Relaxed point defects in Ag2MgGeTe4 (I-4)

Each is one defect in a periodic cell, named by the atoms that it adds and removes. Nearby atoms may have rearranged, and its site needn't be the most stable one. Unless it was free, the lattice is the bulk crystal's, which may come from another functional.

Te in place of one Ag atom (Ag11Ge6Mg6Te25, charge +1), loosely relaxed in r2SCAN:
48
Lattice="3.204 -9.612 -6.2248 3.204 9.612 -6.2248 9.612 -3.204 6.2248" pbc="T T T"
Ag 6.414 0.017 -12.359
Ag 6.395 -3.231 -9.345
Te 8.233 1.307 -7.996
Te 4.508 5.03 -8.002
Te 8.085 -4.903 -7.821
Te 4.666 -1.621 -7.773
Te 11.237 -1.648 -7.791
Mg 6.345 0.021 -6.259
Mg 6.426 -6.45 -6.184
Ag 9.613 -3.254 -6.223
Ag 3.165 -3.264 -6.102
Mg 12.869 -0.041 -6.146
Te 8.042 -1.574 -4.689
Te 4.861 1.733 -4.657
Te 11.267 1.775 -4.744
Te 7.933 4.681 -4.702
Te 4.916 7.979 -4.687
Te 7.968 -8.142 -4.591
Te 11.143 -4.86 -4.581
Te 5.088 -4.524 -4.517
Te 14.205 -1.9 -4.439
Ge 6.57 -9.855 -3.204
Ag 9.687 0.105 -3.17
Te 3.295 -6.349 -3.102
Ag 3.205 0.077 -3.103
Ge 6.407 3.223 -3.139
Ag 9.546 -6.503 -2.988
Ge 12.629 -3.404 -3.013
Ge 6.596 -2.985 -3.034
Te 7.935 1.694 -1.66
Te 7.949 -4.656 -1.556
Te 11.262 -1.666 -1.623
Te 4.928 -1.593 -1.601
Te 11.203 4.842 -1.551
Te 11.328 -8.124 -1.527
Te 1.489 1.68 -1.548
Ag 6.328 -6.432 -0.174
Mg 3.24 -3.264 -0.132
Ag 12.825 0.015 -0.067
Ag 6.454 0.062 -0.012
Mg 9.575 3.179 0.022
Mg 9.621 -3.126 0.054
Te 11.139 -4.824 1.623
Te 8.067 -1.466 1.622
Te 11.141 1.488 1.596
Ge 9.422 -6.204 3.021
Ag 6.392 -3.237 3.021
Ge 9.617 -0.001 3.142

Te in place of one Ag atom (Ag11Ge6Mg6Te25, charge +2, atomic moments summing to 0.6 μB), loosely relaxed in r2SCAN:
48
Lattice="3.204 -9.612 -6.2248 3.204 9.612 -6.2248 9.612 -3.204 6.2248" pbc="T T T"
Ag 6.429 -0.016 -12.424
Ag 6.395 -3.232 -9.342
Te 8.25 1.324 -7.886
Te 4.497 5.041 -7.893
Te 8.095 -4.885 -7.828
Te 4.694 -1.595 -7.79
Te 11.191 -1.623 -7.815
Mg 6.453 -6.468 -6.23
Ag 9.632 -3.252 -6.226
Mg 6.342 -0.004 -6.21
Te 7.997 -1.658 -4.678
Te 11.254 1.728 -4.713
Te 7.921 4.682 -4.67
Te 4.889 8.019 -4.657
Te 7.981 -8.128 -4.605
Te 11.218 -4.8 -4.603
Te 5.046 -4.546 -4.602
Te 4.856 1.722 -4.644
Te 14.239 -1.87 -4.543
Ge 6.542 -9.792 -3.211
Ag 9.623 0.062 -3.167
Ag 3.199 0.071 -3.099
Ge 6.396 3.21 -3.125
Ag 9.585 -6.461 -3.037
Te 3.282 -6.299 -3.047
Ge 12.68 -3.35 -3.007
Ge 6.548 -3.046 -3.004
Te 11.329 -8.106 -1.563
Te 7.957 -4.688 -1.564
Te 11.258 -1.659 -1.633
Te 4.911 -1.606 -1.598
Te 1.49 1.684 -1.563
Te 7.918 1.678 -1.648
Te 11.231 4.792 -1.579
Ag 6.364 -6.398 -0.102
Mg 3.248 -3.221 -0.058
Mg 9.64 -9.623 0.014
Mg 9.623 -3.139 0.047
Ag 6.455 0.029 0
Ag 12.791 -0.023 -0.035
Mg 9.586 3.16 0.008
Ag 12.76 -6.427 0.063
Te 11.15 -4.837 1.621
Te 8.076 -1.482 1.63
Te 11.147 1.498 1.6
Ge 9.447 -6.245 2.993
Ag 6.396 -3.235 3.032
Ge 9.622 0.003 3.128

Te in place of one Mg atom (Ag12Ge6Mg5Te25, charge +2), loosely relaxed in r2SCAN:
48
Lattice="3.204 -9.612 -6.2248 3.204 9.612 -6.2248 9.612 -3.204 6.2248" pbc="T T T"
Ag 6.46 -3.223 -9.389
Te 8.194 1.681 -7.986
Te 4.627 -1.621 -7.939
Te 8.073 -4.89 -7.823
Te 11.133 -1.52 -7.821
Te 4.709 4.908 -7.822
Ag 9.635 -3.237 -6.276
Mg 6.418 -6.443 -6.208
Te 6.421 0.017 -6.185
Ag 9.644 3.199 -6.184
Mg 6.4 6.422 -6.213
Te 7.976 -8.12 -4.639
Te 4.889 -4.72 -4.64
Te 11.277 -4.739 -4.634
Te 14.364 -1.713 -4.644
Te 11.308 1.677 -4.616
Te 7.939 4.719 -4.631
Te 4.87 8.123 -4.631
Te 4.724 1.768 -4.491
Te 8.086 -1.838 -4.445
Ge 6.467 -9.648 -3.163
Ag 3.119 -6.332 -3.179
Ge 12.753 -3.147 -3.181
Ag 9.612 -6.421 -3.142
Ag 3.106 -0.061 -3.061
Ag 9.688 0.03 -3.066
Ge 12.799 3.207 -3.104
Ge 6.462 3.255 -3.064
Ge 6.353 -3.269 -3.034
Te 11.311 -8.071 -1.626
Te 7.926 -4.774 -1.601
Te 4.892 -1.667 -1.594
Te 11.298 -1.703 -1.571
Te 1.498 1.689 -1.597
Te 7.918 1.664 -1.607
Te 11.296 4.74 -1.624
Mg 9.643 -9.599 -0.004
Ag 12.786 -6.438 0.023
Mg 9.577 -3.225 0.031
Ag 6.437 -0.019 -0.01
Ag 12.792 0.039 -0.031
Mg 9.633 3.2 -0.023
Te 11.121 -4.921 1.599
Te 8.083 -1.503 1.609
Te 11.149 1.52 1.613
Ag 6.405 -3.195 3.096
Ge 9.61 0.005 3.109
Ag 9.608 -3.223 6.191

Te in place of one Mg atom (Ag12Ge6Mg5Te25, charge +1, atomic moments summing to 0.6 μB), loosely relaxed in r2SCAN:
48
Lattice="3.204 -9.612 -6.2248 3.204 9.612 -6.2248 9.612 -3.204 6.2248" pbc="T T T"
Ag 6.363 -3.149 -9.373
Te 8.206 1.686 -8.115
Te 4.737 -1.456 -7.864
Te 11.117 -1.514 -7.88
Te 8.047 -4.808 -7.812
Te 4.7 4.862 -7.846
Ag 9.611 -3.162 -6.26
Mg 6.42 -6.418 -6.225
Ag 9.657 3.128 -6.244
Ag 3.213 3.204 -6.214
Mg 6.394 6.365 -6.229
Te 6.773 0.337 -5.788
Te 7.993 -8.133 -4.708
Te 4.858 -4.708 -4.678
Te 11.244 -4.719 -4.652
Te 14.304 -1.745 -4.688
Te 7.926 4.643 -4.667
Te 4.871 8.084 -4.678
Te 11.291 1.63 -4.633
Te 4.673 1.754 -4.363
Te 8.101 -1.848 -4.342
Ag 3.075 -6.359 -3.271
Ge 6.45 -9.638 -3.235
Ag 9.6 -6.433 -3.167
Ag 9.563 6.378 -3.169
Ge 12.781 -3.215 -3.145
Ge 12.782 3.167 -3.124
Ge 6.338 -3.315 -3.039
Ag 3.026 -0.141 -2.987
Ag 9.72 0.042 -2.977
Ge 6.402 3.284 -3.032
Te 11.277 4.714 -1.654
Te 11.32 -8.053 -1.635
Te 7.938 -4.785 -1.594
Te 4.893 -1.712 -1.58
Te 1.464 1.698 -1.575
Te 7.914 1.704 -1.603
Te 11.338 -1.722 -1.545
Mg 9.634 -9.613 -0.058
Ag 12.856 -6.351 -0.082
Ag 6.469 -0.043 -0.051
Mg 9.598 -3.228 0.026
Mg 9.618 3.218 0.003
Ag 12.786 6.355 -0.044
Te 11.114 -4.972 1.58
Te 8.08 -1.524 1.61
Te 11.146 1.514 1.603
Ge 9.6 0.006 3.101

Te in place of one Ge atom (Ag12Ge5Mg6Te25, charge +2), relaxed in r2SCAN:
48
Lattice="3.204 -9.612 -6.2248 3.204 9.612 -6.2248 9.612 -3.204 6.2248" pbc="T T T"
Ag 6.364 -3.152 -9.331
Ge 9.621 -0.032 -9.342
Te 8.115 1.535 -7.893
Te 4.694 4.87 -7.855
Te 11.125 -1.553 -7.834
Te 4.668 -1.54 -7.8
Te 7.952 -4.723 -7.633
Mg 6.488 -0.057 -6.319
Ag 9.655 -3.18 -6.15
Mg 12.826 -0.032 -6.226
Ag 3.202 9.58 -6.223
Mg 6.336 -6.469 -6.133
Te 8.143 4.835 -4.826
Te 4.762 1.522 -4.747
Te 7.948 -8.113 -4.582
Te 4.848 -4.691 -4.606
Te 11.283 -4.728 -4.57
Te 7.948 -1.688 -4.596
Te 14.357 -1.718 -4.626
Te 11.284 1.669 -4.636
Te 4.874 8.081 -4.619
Ag 3.175 -6.401 -3.145
Ag 9.6 -6.407 -3.09
Ge 6.378 -3.175 -3.112
Ge 12.826 -3.196 -3.11
Ag 3.117 -0.038 -3.115
Ag 9.664 -0.037 -3.118
Ge 12.775 3.192 -3.112
Te 6.398 3.257 -3.125
Te 11.3 -8.095 -1.602
Te 7.917 -4.691 -1.623
Te 11.303 -1.693 -1.593
Te 4.903 -1.625 -1.618
Te 1.493 1.666 -1.594
Te 11.287 4.755 -1.633
Te 8.017 1.571 -1.495
Ag 6.488 -6.467 -0.089
Mg 3.172 -3.153 -0.077
Ag 12.784 -6.443 -0.003
Mg 9.622 -3.222 0.034
Ag 12.819 -0.019 -0.025
Ag 6.393 -0.013 0.056
Mg 9.679 3.256 0.067
Te 11.124 -4.949 1.603
Te 8.124 -1.477 1.594
Te 11.181 1.495 1.612
Ag 6.443 -3.138 3.073
Ge 9.629 0.023 3.139

Ag in place of one Te atom (Ag13Ge6Mg6Te23, charge +1), loosely relaxed in r2SCAN:
48
Lattice="3.204 -9.612 -6.2248 3.204 9.612 -6.2248 9.612 -3.204 6.2248" pbc="T T T"
Ag 6.514 -3.264 -9.424
Ge 9.35 0.11 -9.194
Ag 6.797 0.445 -9.009
Te 4.818 -1.436 -7.941
Te 8.114 -4.892 -7.785
Te 11.059 -1.42 -7.803
Te 4.683 4.857 -7.82
Ag 9.688 -3.216 -6.254
Mg 6.477 -6.475 -6.198
Ag 3.345 -3.182 -6.211
Ag 3.32 9.485 -6.173
Mg 6.302 -0.038 -6.032
Te 14.334 -1.779 -4.669
Te 7.975 -1.721 -4.655
Te 5.044 7.964 -4.685
Te 7.845 -8.215 -4.573
Te 4.944 -4.754 -4.613
Te 11.262 -4.767 -4.629
Te 11.339 1.64 -4.599
Te 4.857 1.75 -4.582
Te 7.911 4.743 -4.55
Ag 2.971 -6.229 -3.379
Ag 9.565 -6.526 -3.192
Ge 6.411 -3.18 -3.097
Ge 12.7 -3.195 -3.127
Ag 3.165 0.027 -3.097
Ag 9.556 0.024 -3.111
Ge 6.421 3.206 -3.047
Ag 9.553 6.48 -3.043
Te 7.98 -4.73 -1.672
Te 11.39 -7.999 -1.622
Te 11.259 -1.662 -1.595
Te 4.917 -1.646 -1.62
Te 1.491 1.682 -1.552
Te 7.907 1.666 -1.552
Te 11.328 4.746 -1.64
Mg 9.662 -9.535 -0.102
Mg 3.293 -3.29 -0.115
Mg 9.597 -3.21 0.036
Ag 12.77 -0.019 0.005
Mg 9.66 3.208 -0.018
Ag 6.406 -0.029 0.061
Ag 6.788 -5.967 0.388
Te 11.186 -4.902 1.583
Te 11.15 1.506 1.614
Te 8.083 -1.518 1.653
Ge 9.638 -6.397 3.1
Ge 9.63 0.001 3.129

Ag in place of one Te atom (Ag13Ge6Mg6Te23, charge +3), relaxed in r2SCAN:
48
Lattice="3.204 -9.612 -6.2248 3.204 9.612 -6.2248 9.612 -3.204 6.2248" pbc="T T T"
Ag 6.753 -0.194 -9.48
Ag 6.591 -3.17 -9.436
Te 4.771 -1.46 -7.903
Te 4.567 4.825 -7.891
Te 8.141 -4.801 -7.778
Te 11.139 -1.466 -7.816
Mg 6.521 -6.464 -6.275
Ag 9.675 -3.126 -6.225
Ag 3.365 9.422 -6.186
Ag 3.32 -3.163 -6.12
Mg 5.806 -0.348 -5.595
Te 5.238 7.879 -4.828
Te 8.033 -8.133 -4.633
Te 5.021 -4.742 -4.644
Te 11.237 -4.666 -4.585
Te 14.366 -1.787 -4.636
Te 7.989 -1.666 -4.607
Te 11.279 1.645 -4.588
Te 4.727 1.879 -4.532
Te 7.894 4.816 -4.536
Ag 2.869 -6.02 -3.589
Ge 6.45 -9.639 -3.197
Ag 9.66 -6.462 -3.133
Ge 6.513 -3.228 -3.099
Ge 12.694 -3.132 -3.062
Ag 3.164 0.054 -3.051
Ag 9.558 0.057 -3.058
Ge 6.395 3.253 -3.049
Ag 9.621 6.442 -3.043
Te 4.984 -1.661 -1.665
Te 7.992 -4.79 -1.619
Te 7.896 1.719 -1.563
Te 11.294 4.75 -1.573
Te 11.385 -7.978 -1.54
Te 11.222 -1.63 -1.542
Te 1.466 1.695 -1.509
Mg 3.408 -3.5 -0.394
Mg 9.681 -9.544 -0.052
Ag 6.494 -0.043 -0.002
Ag 12.648 0.081 0.03
Mg 9.567 -3.194 0.061
Mg 9.588 3.246 0.051
Ag 6.722 -5.982 0.413
Te 11.165 -4.86 1.629
Te 8.065 -1.473 1.706
Te 11.12 1.601 1.691
Ge 9.571 -6.359 3.083
Ge 9.626 0.052 3.185

Ag in place of one Te atom (Ag13Ge6Mg6Te23, charge -1), relaxed in r2SCAN:
48
Lattice="3.204 -9.612 -6.2248 3.204 9.612 -6.2248 9.612 -3.204 6.2248" pbc="T T T"
Ag 6.226 3.337 -9.35
Ag 6.374 -3.154 -9.298
Ag 8.142 1.799 -8.002
Te 8.095 -4.837 -7.771
Te 11.143 -1.481 -7.83
Te 4.563 4.86 -7.795
Te 4.841 -1.372 -7.702
Mg 6.596 0.468 -6.289
Mg 6.365 6.366 -6.295
Mg 6.512 -6.49 -6.197
Ag 3.371 -3.237 -6.234
Ag 9.704 -3.183 -6.213
Ag 3.25 9.471 -6.224
Ag 9.492 3.261 -6.125
Te 7.865 -1.654 -4.779
Te 11.274 1.641 -4.754
Te 8.069 -8.175 -4.707
Te 4.915 7.973 -4.652
Te 4.912 -4.84 -4.569
Te 11.3 -4.73 -4.568
Te 14.431 -1.773 -4.571
Te 7.86 4.774 -4.566
Te 4.813 1.683 -4.523
Ag 9.592 -0.049 -3.26
Ge 6.411 -3.185 -3.157
Ge 12.738 3.164 -3.165
Ge 6.31 -9.503 -3.108
Ag 9.609 -6.47 -3.129
Ge 12.844 -3.229 -3.053
Ag 3.124 -0.071 -3.052
Ge 6.35 3.238 -3.078
Te 7.969 1.696 -1.698
Te 11.264 4.716 -1.653
Te 11.346 -8.083 -1.577
Te 7.846 -4.802 -1.624
Te 4.914 -1.701 -1.597
Te 11.234 -1.706 -1.628
Te 1.487 1.669 -1.554
Ag 6.552 -0.039 -0.078
Mg 9.699 -9.707 -0.013
Mg 9.605 -3.306 -0.016
Mg 9.592 3.201 0
Ag 12.715 -0.089 0.066
Te 11.155 -4.989 1.583
Te 8.129 -1.561 1.596
Te 11.129 1.538 1.652
Ag 6.377 -3.152 3.127
Ge 9.616 -0.014 3.126

Ag in place of one Te atom (Ag13Ge6Mg6Te23, charge -3), loosely relaxed in r2SCAN:
48
Lattice="3.204 -9.612 -6.2248 3.204 9.612 -6.2248 9.612 -3.204 6.2248" pbc="T T T"
Ag 6.264 -3.094 -9.242
Ag 6.232 2.912 -8.936
Te 11.262 -1.512 -7.88
Te 7.982 -4.82 -7.732
Te 4.63 4.849 -7.688
Te 4.725 -1.314 -7.648
Mg 6.67 0.894 -6.848
Ag 9.546 -3.005 -6.258
Ag 3.385 -3.372 -6.21
Mg 6.295 6.543 -6.189
Ag 3.225 9.559 -6.187
Mg 6.371 -6.475 -6.143
Ag 9.757 3.32 -5.625
Te 7.739 -1.2 -5.259
Te 8.079 -8.245 -4.883
Te 11.138 -4.709 -4.686
Te 4.841 1.676 -4.695
Te 7.749 4.772 -4.564
Te 14.315 -1.769 -4.525
Te 4.875 8.151 -4.462
Te 4.735 -5.048 -4.435
Te 11.337 1.468 -4.426
Ge 6.535 -3.246 -3.319
Ag 9.419 -0.331 -3.288
Ag 9.615 -6.595 -3.246
Ag 3.232 -0.063 -3.152
Ge 12.717 -3.309 -3.091
Ge 6.216 3.227 -3.082
Ge 6.473 -9.363 -3.003
Ge 12.804 3.139 -3.03
Ag 5.492 -7.268 -1.822
Te 7.938 1.698 -1.798
Te 4.84 -1.818 -1.678
Te 11.342 -8.133 -1.637
Te 7.799 -5.209 -1.585
Te 11.073 -1.86 -1.605
Te 1.529 1.6 -1.643
Te 11.255 4.722 -1.59
Ag 6.55 -0.153 -0.289
Mg 9.675 -9.668 0.005
Mg 9.496 -3.62 -0.041
Ag 12.594 -0.116 0.005
Mg 9.489 3.19 -0.027
Te 8.138 -1.634 1.447
Te 11.184 -5.067 1.628
Te 11.071 1.556 1.622
Ag 6.43 -3.205 3.029
Ge 9.601 -0.098 3.072

Ag in place of one Te atom (Ag13Ge6Mg6Te23, charge +2, atomic moments summing to 0.7 μB), loosely relaxed in r2SCAN:
48
Lattice="3.204 -9.612 -6.2248 3.204 9.612 -6.2248 9.612 -3.204 6.2248" pbc="T T T"
Ag 6.618 -3.157 -9.466
Ag 6.729 -0.192 -9.433
Ge 9.526 0.081 -9.303
Te 4.744 -1.473 -7.897
Te 4.599 4.827 -7.873
Te 8.136 -4.811 -7.782
Te 11.132 -1.449 -7.835
Mg 6.534 -6.472 -6.252
Ag 9.686 -3.128 -6.247
Ag 3.364 9.424 -6.163
Ag 3.305 -3.208 -6.122
Mg 5.816 -0.337 -5.62
Te 5.251 7.92 -4.815
Te 7.985 -8.153 -4.62
Te 5.024 -4.749 -4.636
Te 11.245 -4.672 -4.597
Te 14.37 -1.78 -4.644
Te 7.974 -1.676 -4.625
Te 11.316 1.633 -4.604
Te 4.739 1.875 -4.534
Te 7.909 4.786 -4.537
Ag 2.868 -6.025 -3.58
Ag 9.641 -6.478 -3.163
Ge 6.497 -3.217 -3.087
Ge 12.698 -3.134 -3.075
Ag 3.169 0.052 -3.054
Ag 9.556 0.058 -3.087
Ge 6.408 3.248 -3.039
Te 11.379 -7.993 -1.572
Te 7.997 -4.783 -1.627
Te 4.969 -1.666 -1.647
Te 11.217 -1.633 -1.558
Te 7.908 1.712 -1.561
Te 11.309 4.753 -1.597
Te 1.473 1.697 -1.508
Mg 3.374 -3.456 -0.313
Mg 9.683 -9.57 -0.079
Ag 6.471 -0.036 0.012
Ag 12.649 0.075 0.019
Mg 9.603 3.256 0.034
Mg 9.581 -3.207 0.06
Ag 6.742 -5.992 0.409
Te 11.174 -4.877 1.628
Te 8.097 -1.472 1.68
Te 11.132 1.612 1.682
Ge 9.586 -6.377 3.096
Ag 6.42 -3.15 3.172
Ge 9.646 0.047 3.171

Ag in place of one Te atom (Ag13Ge6Mg6Te23, charge -2, atomic moments summing to 0.6 μB), loosely relaxed in r2SCAN:
48
Lattice="3.204 -9.612 -6.2248 3.204 9.612 -6.2248 9.612 -3.204 6.2248" pbc="T T T"
Ag 6.267 -3.121 -9.222
Ag 6.199 2.976 -9.002
Te 11.237 -1.483 -7.911
Te 8.019 -4.846 -7.751
Te 4.735 -1.324 -7.65
Te 4.603 4.838 -7.65
Mg 6.674 0.832 -6.832
Ag 9.582 -3.022 -6.286
Mg 6.384 -6.484 -6.168
Ag 3.397 -3.372 -6.19
Ag 3.231 9.556 -6.176
Ag 9.737 3.354 -5.679
Te 7.776 -1.234 -5.252
Te 8.069 -8.236 -4.845
Te 11.142 -4.717 -4.682
Te 4.851 1.659 -4.713
Te 7.748 4.775 -4.564
Te 14.302 -1.787 -4.521
Te 11.328 1.507 -4.471
Te 4.867 8.136 -4.46
Te 4.773 -5.053 -4.419
Ge 6.522 -3.217 -3.315
Ag 9.431 -0.263 -3.288
Ag 9.62 -6.586 -3.21
Ag 3.224 -0.06 -3.153
Ge 12.703 -3.319 -3.076
Ge 6.232 3.202 -3.099
Ge 6.437 -9.377 -3.038
Ge 12.812 3.129 -3.044
Ag 5.495 -7.271 -1.876
Te 7.919 1.682 -1.766
Te 4.845 -1.799 -1.672
Te 11.355 -8.129 -1.616
Te 7.787 -5.142 -1.61
Te 11.062 -1.851 -1.617
Te 1.515 1.602 -1.643
Te 11.276 4.703 -1.585
Ag 6.537 -0.156 -0.237
Mg 9.67 -9.665 0.001
Mg 9.5 -3.586 -0.024
Mg 3.098 -3.069 0.029
Ag 12.572 -0.147 0.02
Mg 9.497 3.184 -0.023
Te 8.13 -1.622 1.487
Te 11.186 -5.073 1.623
Te 11.073 1.543 1.632
Ag 6.434 -3.236 3.05
Ge 9.6 -0.086 3.083

Ag in place of one Mg atom (Ag13Ge6Mg5Te24, charge -1), relaxed in r2SCAN:
48
Lattice="3.204 -9.612 -6.2248 3.204 9.612 -6.2248 9.612 -3.204 6.2248" pbc="T T T"
Ag 6.384 -3.187 -9.339
Te 8.095 -4.863 -7.829
Te 4.726 -1.52 -7.816
Te 11.101 -1.517 -7.829
Te 8.09 1.509 -7.812
Te 4.718 4.886 -7.824
Mg 6.414 -6.389 -6.218
Ag 9.591 -3.199 -6.195
Ag 6.402 -0.009 -6.225
Mg 12.812 -0.024 -6.214
Ag 3.231 3.198 -6.196
Ag 9.609 3.175 -6.244
Ag 3.204 9.602 -6.218
Te 7.951 -8.104 -4.643
Te 4.888 -4.703 -4.617
Te 11.291 -4.721 -4.638
Te 7.925 -1.685 -4.624
Te 14.348 -1.702 -4.603
Te 4.89 1.67 -4.634
Te 11.286 1.683 -4.617
Te 7.93 4.688 -4.621
Te 4.895 8.104 -4.618
Ge 6.394 -9.567 -3.101
Ag 3.237 -6.414 -3.105
Ag 9.606 -6.398 -3.132
Ge 6.445 -3.19 -3.122
Ge 12.831 -3.243 -3.096
Ag 3.197 0.024 -3.135
Ag 9.615 -0.041 -3.122
Ge 6.36 3.191 -3.126
Ge 12.813 3.202 -3.108
Ag 9.58 6.414 -3.124
Te 11.287 -8.097 -1.605
Te 7.926 -4.733 -1.59
Te 4.896 -1.686 -1.618
Te 11.329 -1.686 -1.6
Te 1.505 1.688 -1.596
Te 7.913 1.686 -1.628
Te 11.295 4.733 -1.608
Ag 12.823 -6.407 -0.029
Mg 3.222 -3.204 0.01
Mg 9.632 -3.206 -0.005
Ag 6.421 -0.011 -0.024
Mg 9.602 3.194 -0.009
Te 11.149 -4.91 1.605
Te 8.083 -1.523 1.6
Te 11.128 1.502 1.6
Ge 9.602 -0.001 3.114

Mg in place of one Te atom (Ag12Ge6Mg7Te23, charge +2), relaxed in r2SCAN:
48
Lattice="3.204 -9.612 -6.2248 3.204 9.612 -6.2248 9.612 -3.204 6.2248" pbc="T T T"
Ag 6.466 -3.121 -9.361
Mg 6.795 0.127 -9.294
Ge 9.511 0.226 -9.203
Te 8.114 -4.831 -7.83
Te 11.1 -1.394 -7.805
Te 4.879 -1.29 -7.767
Te 4.56 4.856 -7.722
Mg 6.553 -6.479 -6.252
Ag 9.636 -3.144 -6.241
Ag 3.422 -3.27 -6.099
Te 5.167 1.74 -4.896
Te 7.986 -8.218 -4.664
Te 11.289 -4.711 -4.69
Te 7.795 -1.767 -4.689
Mg 5.042 -1.109 -4.739
Te 5.1 8.008 -4.688
Te 14.387 -1.761 -4.612
Te 11.383 1.645 -4.557
Te 5.033 -4.853 -4.535
Te 7.893 4.858 -4.543
Ag 3.036 0.578 -3.552
Ag 2.824 -6.004 -3.413
Ag 9.678 -6.52 -3.26
Ag 9.431 -0.027 -3.2
Ge 12.716 -3.222 -3.09
Ge 6.398 3.25 -3.103
Ge 6.638 -3.392 -3.004
Te 5.015 -1.748 -1.779
Te 11.211 -1.634 -1.688
Te 11.337 4.829 -1.686
Te 11.431 -7.959 -1.592
Te 1.495 1.75 -1.588
Te 7.928 1.73 -1.638
Te 8.122 -4.926 -1.54
Mg 3.293 -3.294 -0.217
Mg 9.681 -9.501 -0.11
Ag 6.466 -0.048 -0.109
Mg 9.684 3.241 -0.075
Mg 9.67 -3.183 0.027
Ag 0.145 -0.111 0.023
Ag 12.667 -0.185 0.127
Ag 6.73 -5.993 0.501
Te 11.293 -4.855 1.603
Te 8.141 -1.451 1.596
Te 11.192 1.583 1.608
Ge 9.659 -6.368 3.138
Ag 6.406 -3.016 3.146
Ge 9.65 0.086 3.099

Mg in place of one Te atom (Ag12Ge6Mg7Te23, charge -2), loosely relaxed in r2SCAN:
48
Lattice="3.204 -9.612 -6.2248 3.204 9.612 -6.2248 9.612 -3.204 6.2248" pbc="T T T"
Ag 6.429 -0.043 -12.38
Ag 6.311 -3.084 -9.227
Ag 6.249 2.806 -8.803
Te 11.273 -1.51 -7.909
Te 8.029 -4.813 -7.725
Te 4.647 4.849 -7.677
Te 4.729 -1.324 -7.644
Mg 6.555 0.905 -6.813
Mg 6.394 -6.478 -6.172
Ag 3.385 -3.362 -6.198
Ag 9.557 -2.957 -6.241
Ag 9.791 3.354 -5.609
Te 7.746 -1.144 -5.278
Te 8.089 -8.24 -4.856
Te 11.124 -4.691 -4.674
Te 4.797 1.695 -4.645
Te 7.753 4.771 -4.579
Te 14.311 -1.775 -4.502
Te 4.922 8.179 -4.453
Te 4.768 -5.098 -4.391
Te 11.346 1.466 -4.43
Ge 6.588 -3.194 -3.366
Ag 9.41 -0.308 -3.271
Ag 9.631 -6.599 -3.222
Ge 12.709 -3.313 -3.075
Ag 3.24 -0.071 -3.081
Ge 6.231 3.224 -3.081
Ge 6.512 -9.392 -3.005
Ge 12.816 3.129 -3.02
Mg 5.625 -6.955 -2.077
Te 7.939 1.71 -1.778
Te 4.908 -1.815 -1.677
Te 11.365 -8.136 -1.611
Te 11.086 -1.832 -1.601
Te 1.518 1.609 -1.623
Te 11.28 4.718 -1.572
Te 7.868 -5.146 -1.534
Ag 6.566 -0.137 -0.262
Mg 9.688 -9.678 0.009
Mg 9.58 -3.549 0.042
Mg 3.122 -3.053 0.011
Ag 12.592 -0.083 0.012
Mg 9.486 3.21 -0.009
Te 8.158 -1.6 1.486
Te 11.081 1.583 1.645
Te 11.225 -5.077 1.668
Ag 6.462 -3.241 3.031
Ge 9.625 -0.073 3.089

Mg in place of one Te atom (Ag12Ge6Mg7Te23, charge -4), loosely relaxed in r2SCAN:
48
Lattice="3.204 -9.612 -6.2248 3.204 9.612 -6.2248 9.612 -3.204 6.2248" pbc="T T T"
Ag 6.411 -3.039 -9.281
Mg 6.694 0.252 -9.176
Ag 6.432 2.799 -8.191
Te 11.405 -1.746 -7.963
Te 8.086 -4.742 -7.74
Te 4.823 -1.38 -7.642
Te 4.83 5.006 -7.639
Ag 8.622 1.439 -7.272
Mg 12.776 -0.028 -6.273
Ag 9.687 -3.017 -6.174
Ag 3.182 3.332 -6.173
Ag 3.273 -9.467 -6.105
Mg 6.42 -6.343 -6.119
Mg 6.378 0.472 -6.113
Ag 3.246 -3.422 -6.05
Te 10.754 1.646 -5.455
Te 8.071 -8.123 -4.757
Te 7.887 -1.502 -4.696
Te 8.073 4.512 -4.707
Te 14.828 -1.102 -4.577
Te 5.065 8.144 -4.572
Te 11.116 -4.729 -4.539
Te 4.752 1.845 -4.385
Te 4.801 -4.937 -4.317
Ag 9.758 0.15 -3.345
Ge 12.678 2.99 -3.256
Ge 6.452 -3.175 -3.174
Ge 12.846 -2.992 -3.223
Ag 9.815 6.104 -3.205
Ag 9.373 -6.315 -3.053
Ag 3.16 -0.121 -3.08
Ge 6.426 3.356 -3.035
Ge 6.669 -9.479 -2.892
Te 8.051 1.784 -1.684
Te 11.267 -8.019 -1.648
Te 4.984 -1.62 -1.58
Te 11.209 -1.463 -1.595
Te 1.602 1.768 -1.634
Te 7.733 -4.71 -1.456
Te 11.47 4.738 -1.447
Mg 9.685 -3.203 -0.093
Ag 6.66 0.026 -0.071
Mg 9.544 3.41 0.041
Mg 3.41 -3.236 0.079
Te 11.154 -4.897 1.553
Te 8.175 -1.543 1.621
Te 11.095 1.673 1.651
Ge 9.626 0.068 3.129
